Relaxed surfaces of BiTl2Te3 (Immm)

Miller indices refer to the conventional cell with roughly a = 4.6 Å, b = 6.4 Å, c = 13.8 Å. A slab's termination, or an adsorbate's site, needn't be the most stable one. Unless it was free, the lattice is the bulk crystal's, which may come from another functional.

A (001) slab with H added as an adsorbate (Bi2HTe6Tl4), relaxed in RPBE with the first 8 atoms held:
13
Lattice="4.6521 6.495 0 -4.6521 6.495 0 0 0 19.2565" pbc="T T F"
Tl 0 0 6.072
Tl 0 6.495 6.072
Te 0 3.247 6.152
Te 0 9.742 6.152
Bi -2.326 3.247 8.378
Bi 2.326 3.247 8.378
Te -2.326 6.495 8.378
Te 2.326 6.495 8.378
Te 0 9.742 10.557
Te 0 3.247 10.704
Tl 0 6.578 10.77
Tl 0 12.907 10.77
H 0 3.247 12.387

A (001) slab with H added as an adsorbate (Bi2HTe6Tl4), relaxed in RPBE with the first 8 atoms held:
13
Lattice="4.6521 6.495 0 -4.6521 6.495 0 0 0 19.2565" pbc="T T F"
Tl 0 0 6.072
Tl 0 6.495 6.072
Te 0 3.247 6.152
Te 0 9.742 6.152
Bi -2.326 3.247 8.378
Bi 2.326 3.247 8.378
Te -2.326 6.495 8.378
Te 2.326 6.495 8.378
Te 0 9.769 10.579
Te 0 3.523 10.672
Tl 0 12.799 10.699
Tl 0 6.735 10.826
H 0 2 11.455

A (001) slab with H added as an adsorbate (Bi2HTe6Tl4), relaxed in RPBE with the first 8 atoms held:
13
Lattice="4.6521 6.495 0 -4.6521 6.495 0 0 0 19.2565" pbc="T T F"
Tl 0 0 6.072
Tl 0 6.495 6.072
Te 0 3.247 6.152
Te 0 9.742 6.152
Bi -2.326 3.247 8.378
Bi 2.326 3.247 8.378
Te -2.326 6.495 8.378
Te 2.326 6.495 8.378
Tl 0 0 10.735
Tl 0 6.495 10.735
Te 0.313 3.247 10.853
Te -0.313 9.742 10.853
H 2.326 3.247 11.117
